Relaxed structures from a DFT study of the reaction Si-C + NH3 → Si-NH2 + H-C of one molecule with one Si-C bond in organosilicate glass (SiCOH) with CH2 as a quarter of its bridges (modelled as Si32C16O48H32)

They can include metastable forms, forms that only their symmetry keeps from distorting, and reference structures, such as a clean host or a free molecule. Many lattices were held, and may come from another functional. Learned potentials proposed many of the starting structures, and made any amorphous part.

A cell of the film with the gas or its products, at a minimum along the reaction's path (16 C, 35 H, 1 N, 48 O and 32 Si atoms), relaxed in r2SCAN+rVV10:
132
Lattice="11.7516 0.0653 0.281 0.067 12.158 -0.0849 0.2799 -0.0834 11.991" pbc="T T T"
H 5.131 3.288 0.13
O 7.227 5.978 0.138
H 4.798 7.978 0.133
C 4.538 11.643 0.152
H 5.127 0.362 0.326
Si 2.789 6.581 0.519
O 1.964 0.625 0.597
C 4.563 7.062 0.692
Si 8.128 7.203 0.728
C 5.233 4.052 0.914
O 7.24 10.404 0.885
Si 1.681 2.157 1.031
O 1.716 7.653 1.135
O 0.14 10.858 1.105
O 2.664 5.213 1.419
H 6.082 3.75 1.541
O 9.419 6.625 1.52
Si 10.285 11.122 1.539
H 9.362 1.273 1.782
O 0.265 2.205 1.777
H 4.744 7.27 1.751
O 7.155 7.96 1.812
Si 4.209 10.998 1.86
O 2.887 2.679 1.983
Si 3.703 4.089 1.966
O 2.676 10.509 1.977
Si 6.724 9.491 2.124
O 5.134 9.697 2.237
O 9.755 9.838 2.422
Si 1.128 10.71 2.413
C 9.809 0.562 2.489
Si 1.132 7.765 2.653
Si 10.021 6.494 3.035
O 4.552 12.132 2.971
O 11.601 6.855 3.061
O 0.696 9.27 3.058
H 9.046 0.355 3.252
Si 11.309 1.382 3.262
O 4.142 4.417 3.502
O 9.829 4.939 3.495
O 7.432 9.869 3.538
C 0.74 -0.01 3.607
O 2.343 7.355 3.646
Si 8.998 9.425 3.8
H 1.685 0.479 3.881
C 9.111 7.622 4.188
H 8.083 7.244 4.27
H 0.399 11.778 4.474
Si 4.599 0.468 4.588
O 4.175 2.038 4.622
H 0.403 2.776 4.573
C 11.098 2.563 4.688
H 4.946 6.783 4.688
Si 4.696 3.548 4.751
O 6.325 3.56 4.779
H 7.043 0.723 4.882
Si 10.13 4.122 4.876
O 9.542 10.324 5.039
Si 2.59 7.067 5.218
H 9.585 7.487 5.17
H 6.526 11.304 5.316
C 6.231 0.219 5.423
O 3.538 11.864 5.421
O 1.781 5.69 5.537
H 10.829 1.961 5.568
O 8.754 3.748 5.648
C 4.383 6.973 5.613
O 10.92 5.195 5.832
H 4.704 7.953 5.991
Si 7.215 3.8 6.154
O 4.238 4.216 6.155
O 1.944 8.232 6.166
H 7.171 6.267 6.34
Si 0.508 5.275 6.452
Si 10.098 10.121 6.549
O 11.144 8.887 6.595
Si 4.845 5.617 6.787
O 2.013 1.428 6.9
C 6.705 5.437 6.889
O 10.899 11.494 6.92
Si 3.143 0.269 7
O 0.859 3.808 7.025
Si 6.131 0.837 7.189
Si 0.665 8.26 7.169
H 7.859 9.399 7.265
C 6.929 2.493 7.459
O 4.533 0.875 7.587
Si 0.963 2.371 7.686
C 0.297 6.554 7.765
C 8.739 9.816 7.773
O 2.646 11.221 7.819
H 7.919 2.272 7.888
H 7.06 5.503 7.925
O 11.236 1.751 7.973
O 4.131 5.819 8.242
O 6.904 11.95 8.159
H 6.358 2.963 8.276
Si 10.855 0.231 8.364
H 9.104 9.025 8.444
O 0.988 9.262 8.412
H 1.038 6.323 8.543
H 11.058 6.534 8.512
H 9.401 4.232 8.844
Si 8.208 11.26 8.81
Si 1.568 10.699 8.92
O 9.371 0.184 9.005
O 0.303 11.737 9
O 1.406 2.539 9.219
N 9.412 4.916 9.603
O 3.724 3.676 9.77
Si 4.028 5.279 9.768
H 8.487 4.9 10.032
Si 2.645 2.573 10.235
H 2.573 7.182 10.244
O 3.36 1.119 10.329
H 10.049 4.541 10.308
O 7.872 10.782 10.328
H 3.175 9.783 10.425
O 5.502 5.457 10.457
H 8.31 7.962 10.47
C 2.4 10.556 10.548
H 1.748 5.668 10.614
C 2.709 6.193 10.708
H 9.936 8.145 11.102
H 1.689 10.169 11.29
Si 3.234 12.035 11.316
C 8.877 8.288 11.353
H 5.375 10.829 11.549
Si 8.558 10.1 11.633
O 1.994 2.973 11.668
O 9.921 10.895 12.037
Si 5.899 5.585 12.053

A cell of the film with the gas or its products, at a minimum along the reaction's path (16 C, 35 H, 1 N, 48 O and 32 Si atoms), relaxed in r2SCAN+rVV10:
132
Lattice="11.7516 0.0653 0.281 0.067 12.158 -0.0849 0.2799 -0.0834 11.991" pbc="T T T"
H 5.151 3.294 0.147
C 4.672 11.521 0.216
H 5.284 0.226 0.336
Si 2.744 6.479 0.53
C 4.49 7.07 0.602
O 2.198 0.544 0.68
Si 8.106 7.14 0.746
C 5.271 4.088 0.899
O 7.312 10.35 0.961
Si 1.88 2.073 1.097
O 1.658 7.563 1.103
O 0.234 10.813 1.149
H 6.174 3.836 1.472
O 2.719 5.18 1.537
O 9.282 6.39 1.583
H 4.703 7.325 1.645
Si 10.382 11.098 1.623
O 0.413 2.048 1.727
O 7.146 7.898 1.844
H 9.439 1.23 2.037
Si 3.808 4.085 2.049
O 2.779 10.414 2.031
Si 4.293 10.983 1.956
O 3.007 2.658 2.114
Si 6.788 9.44 2.197
O 5.218 9.699 2.385
O 9.842 9.765 2.438
Si 1.226 10.601 2.45
Si 1.086 7.651 2.619
C 9.967 0.505 2.67
O 11.537 6.772 2.997
O 4.516 0.014 3.126
Si 9.982 6.338 3.058
O 0.735 9.165 3.058
Si 11.55 1.291 3.304
H 9.299 0.264 3.507
O 4.328 4.425 3.565
O 9.91 4.8 3.595
O 2.254 7.154 3.612
O 7.535 9.79 3.594
C 0.952 12.007 3.585
Si 9.098 9.336 3.817
H 1.835 0.262 4.024
H 0.895 2.929 4.233
C 9.136 7.523 4.204
H 8.077 7.248 4.299
H 0.442 11.648 4.493
C 11.632 2.583 4.626
O 6.604 3.44 4.615
Si 4.699 0.519 4.662
H 4.846 6.777 4.721
O 4.372 2.117 4.801
Si 4.993 3.614 4.805
Si 10.365 3.864 4.861
H 7.181 0.547 4.962
O 9.672 10.208 5.053
Si 2.475 6.948 5.195
H 9.612 7.389 5.186
O 9.089 2.949 5.333
H 6.494 11.213 5.425
C 6.314 0.147 5.504
H 8.056 5.752 5.51
O 3.625 11.917 5.48
H 11.604 2.054 5.588
O 1.728 5.547 5.582
C 4.247 7.034 5.604
Si 7.65 3.487 5.884
H 4.46 8.08 5.856
O 10.88 4.931 6.013
O 1.761 8.128 6.068
O 4.809 4.416 6.207
N 7.823 5.133 6.279
Si 0.503 5.134 6.569
Si 10.068 10.06 6.615
O 11.02 8.774 6.836
Si 4.802 5.901 6.95
O 2.104 1.395 7.03
O 10.915 11.405 6.966
Si 3.255 0.26 7.083
H 8.399 5.381 7.075
H 6.872 7.275 7.082
H 7.694 9.693 7.124
Si 6.236 0.851 7.249
Si 0.64 8.164 7.237
O 0.951 3.751 7.262
C 7.078 2.515 7.364
O 4.64 0.892 7.651
C 8.6 9.853 7.722
Si 1.017 2.273 7.835
C 0.287 6.457 7.846
C 6.208 6.791 7.799
O 2.793 11.164 7.867
O 11.301 1.648 8.013
H 7.972 2.342 7.984
H 6.421 3.168 7.955
O 3.756 5.711 8.215
H 8.76 8.926 8.286
O 6.986 12.06 8.318
Si 10.932 0.128 8.415
H 5.7 7.578 8.379
O 1.146 9.16 8.422
H 6.792 6.198 8.502
H 1.014 6.21 8.63
H 11.044 6.478 8.587
Si 1.699 10.608 8.941
Si 8.25 11.244 8.896
O 0.413 11.618 9
O 9.48 0.077 9.117
O 1.402 2.321 9.394
O 3.732 3.535 9.68
Si 3.866 5.159 9.74
Si 2.74 2.424 10.278
H 2.31 6.929 10.299
O 3.491 0.989 10.358
O 5.348 5.428 10.391
O 7.951 10.69 10.397
H 8.726 7.946 10.513
H 3.239 9.653 10.504
C 2.497 10.463 10.593
H 1.63 5.374 10.783
C 2.555 5.967 10.776
H 1.754 10.113 11.323
Si 3.384 11.917 11.36
H 10.169 8.18 11.496
C 9.075 8.271 11.503
O 2.239 2.893 11.745
Si 8.654 10.076 11.728
H 5.496 10.65 11.678
Si 5.836 5.607 11.956
O 7.434 5.98 11.973
H 4.937 7.888 11.987
O 9.972 10.947 12.136

A cell of the film after the reaction (16 C, 35 H, 1 N, 48 O and 32 Si atoms), relaxed in r2SCAN+rVV10:
132
Lattice="11.7516 0.0653 0.281 0.067 12.158 -0.0849 0.2799 -0.0834 11.991" pbc="T T T"
H 5.155 3.297 0.114
O 9.672 11.052 0.16
C 4.675 11.527 0.195
H 5.297 0.223 0.312
Si 2.764 6.486 0.504
C 4.506 7.078 0.539
O 2.211 0.567 0.662
Si 8.088 7.137 0.713
C 5.294 4.097 0.857
O 7.305 10.345 0.977
Si 1.905 2.096 1.088
O 1.693 7.583 1.074
O 0.22 10.818 1.142
H 6.211 3.849 1.408
O 2.764 5.2 1.529
O 9.235 6.356 1.555
H 4.734 7.34 1.577
Si 10.369 11.106 1.636
O 0.441 2.065 1.727
O 7.113 7.879 1.806
Si 4.291 10.996 1.938
H 9.438 1.243 2.047
Si 3.853 4.099 2.036
O 2.774 10.435 2.009
O 3.037 2.679 2.101
Si 6.767 9.417 2.192
O 5.2 9.703 2.376
Si 1.221 10.602 2.434
O 9.828 9.777 2.454
Si 1.07 7.649 2.57
C 9.976 0.522 2.675
O 11.513 6.786 2.87
Si 9.971 6.325 3.011
O 0.743 9.16 3.035
O 4.518 0.034 3.103
Si 11.569 1.297 3.294
H 9.321 0.288 3.526
O 4.405 4.431 3.545
O 9.963 4.78 3.53
O 2.189 7.105 3.59
O 7.51 9.728 3.598
C 0.942 11.997 3.58
Si 9.08 9.301 3.821
H 1.821 0.228 4.053
H 0.929 2.907 4.245
C 9.178 7.491 4.204
H 8.159 7.149 4.436
H 0.399 11.635 4.467
Si 4.706 0.531 4.643
C 11.657 2.58 4.625
O 6.683 3.538 4.711
H 4.818 6.776 4.661
O 4.466 2.145 4.795
Si 5.067 3.653 4.812
Si 10.41 3.882 4.816
H 7.18 0.464 4.976
H 9.76 7.379 5.13
O 9.621 10.188 5.064
Si 2.45 6.948 5.168
O 9.126 3.035 5.351
H 6.437 11.146 5.407
O 3.587 11.969 5.438
C 6.292 0.083 5.497
C 4.221 7.066 5.535
H 11.602 2.054 5.587
O 1.77 5.531 5.616
H 4.434 8.118 5.755
O 10.919 4.99 5.941
Si 7.71 3.499 6.005
O 1.739 8.126 6.045
O 4.835 4.472 6.206
Si 0.509 5.142 6.565
H 8.975 5.406 6.588
Si 10.04 10.044 6.618
N 8.036 5.031 6.669
O 11.014 8.774 6.829
Si 4.763 5.969 6.909
O 2.084 1.419 7.029
H 6.902 7.261 6.974
O 10.875 11.4 6.959
Si 3.222 0.269 7.055
Si 6.211 0.782 7.24
Si 0.632 8.164 7.227
H 7.69 9.596 7.181
O 0.89 3.748 7.271
C 7.057 2.427 7.378
O 4.616 0.856 7.639
H 7.642 5.267 7.566
C 6.154 6.936 7.698
Si 0.981 2.27 7.842
C 0.275 6.46 7.838
C 8.601 9.808 7.754
O 2.746 11.164 7.818
O 11.272 1.634 8.015
H 7.923 2.267 8.039
H 6.377 3.074 7.955
H 5.613 7.827 8.056
O 3.742 5.774 8.189
H 8.814 8.901 8.333
O 6.941 11.982 8.314
Si 10.895 0.115 8.411
O 1.149 9.149 8.415
H 0.987 6.214 8.634
H 6.635 6.502 8.577
H 11.023 6.48 8.562
Si 1.679 10.61 8.921
Si 8.225 11.209 8.904
O 0.377 11.598 8.991
O 9.441 0.065 9.111
O 1.372 2.311 9.402
O 3.688 3.556 9.611
Si 3.848 5.177 9.699
O 3.498 1.014 10.339
Si 2.728 2.44 10.257
O 5.342 5.418 10.334
H 2.292 6.936 10.294
O 7.93 10.68 10.413
H 8.793 7.968 10.505
H 3.231 9.673 10.486
C 2.494 10.487 10.569
H 1.627 5.373 10.775
C 2.549 5.97 10.758
H 1.751 10.145 11.302
Si 3.39 11.937 11.338
C 9.094 8.285 11.512
H 10.189 8.204 11.552
O 2.261 2.918 11.734
Si 8.647 10.08 11.743
H 5.49 10.649 11.659
Si 5.841 5.609 11.897
O 7.434 5.996 11.89
H 4.947 7.891 11.914

A cell of the film after the gas was taken out (16 C, 32 H, 48 O and 32 Si atoms), relaxed in r2SCAN+rVV10:
128
Lattice="11.7516 0.0653 0.281 0.067 12.158 -0.0849 0.2799 -0.0834 11.991" pbc="T T T"
H 5.122 3.308 0.116
H 4.777 7.998 0.112
C 4.532 11.655 0.131
H 5.123 0.372 0.302
Si 2.771 6.597 0.5
O 1.961 0.637 0.578
C 4.544 7.083 0.672
Si 8.112 7.22 0.717
C 5.218 4.075 0.898
O 7.232 10.424 0.872
Si 1.672 2.17 1.01
O 1.696 7.67 1.114
O 0.133 10.872 1.091
O 2.647 5.232 1.406
H 6.068 3.779 1.526
O 9.409 6.649 1.504
Si 10.278 11.134 1.526
H 4.725 7.293 1.731
H 9.347 1.282 1.773
O 0.255 2.212 1.754
O 7.144 7.98 1.802
Si 4.201 11.016 1.84
Si 3.688 4.108 1.949
O 2.873 2.697 1.965
O 2.669 10.524 1.96
Si 6.715 9.511 2.112
O 5.126 9.717 2.224
O 9.748 9.849 2.408
Si 1.122 10.726 2.398
C 9.799 0.571 2.478
Si 1.122 7.782 2.635
O 4.544 12.154 2.948
Si 10.011 6.509 3.017
O 0.69 9.287 3.046
O 11.591 6.873 3.05
H 9.041 0.362 3.245
Si 11.301 1.394 3.243
O 4.123 4.43 3.488
O 9.822 4.952 3.468
O 7.425 9.889 3.524
C 0.734 0.007 3.591
O 2.338 7.371 3.622
Si 8.989 9.436 3.785
H 1.678 0.498 3.862
C 9.098 7.632 4.173
H 8.07 7.254 4.252
H 0.392 2.795 4.547
H 0.396 11.795 4.46
Si 4.594 0.482 4.567
O 4.163 2.05 4.608
C 11.088 2.578 4.665
Si 4.678 3.562 4.736
H 4.948 6.78 4.668
O 6.307 3.577 4.763
Si 10.117 4.134 4.849
H 7.038 0.742 4.854
O 9.535 10.33 5.027
Si 2.591 7.075 5.191
H 9.571 7.497 5.155
H 6.526 11.319 5.281
C 6.229 0.234 5.395
O 3.54 11.869 5.401
H 10.823 1.978 5.548
O 1.775 5.701 5.508
O 8.737 3.77 5.615
C 4.382 6.978 5.59
O 10.913 5.206 5.805
H 4.703 7.959 5.962
Si 7.204 3.81 6.136
O 4.223 4.224 6.144
O 1.948 8.237 6.146
Si 0.505 5.275 6.418
H 7.161 6.279 6.357
Si 10.099 10.125 6.532
O 11.144 8.887 6.573
Si 4.831 5.626 6.774
O 2.02 1.434 6.882
C 6.691 5.44 6.887
O 10.904 11.493 6.902
Si 3.147 0.272 6.981
O 0.86 3.811 6.988
Si 0.668 8.268 7.145
Si 6.134 0.843 7.165
H 7.875 9.374 7.279
C 6.927 2.5 7.436
O 4.538 0.876 7.568
Si 0.965 2.377 7.66
C 0.287 6.556 7.736
C 8.751 9.818 7.768
O 2.648 11.224 7.798
O 11.243 1.75 7.941
H 7.92 2.294 7.865
H 7.031 5.482 7.93
O 6.91 11.951 8.13
O 4.107 5.836 8.223
Si 10.859 0.235 8.343
H 6.353 2.966 8.253
O 0.987 9.265 8.392
H 1.003 6.319 8.534
H 11.035 6.572 8.457
H 9.14 9.05 8.453
Si 8.211 11.269 8.792
Si 1.569 10.704 8.9
O 9.376 0.189 8.985
O 0.304 11.74 8.981
O 1.405 2.555 9.192
O 3.719 3.689 9.753
Si 4.01 5.294 9.752
Si 2.638 2.586 10.213
H 2.537 7.186 10.225
O 3.351 1.13 10.306
O 7.868 10.798 10.311
O 5.48 5.486 10.439
H 3.171 9.79 10.416
H 8.306 7.988 10.456
C 2.397 10.564 10.531
H 1.729 5.666 10.608
C 2.685 6.2 10.692
H 9.934 8.172 11.108
C 8.869 8.307 11.344
H 1.682 10.182 11.272
Si 3.228 12.047 11.295
H 5.367 10.837 11.529
O 1.987 2.984 11.646
Si 8.549 10.12 11.621
Si 5.885 5.607 12.032
O 9.915 10.909 12.024
O 7.489 5.921 12.115
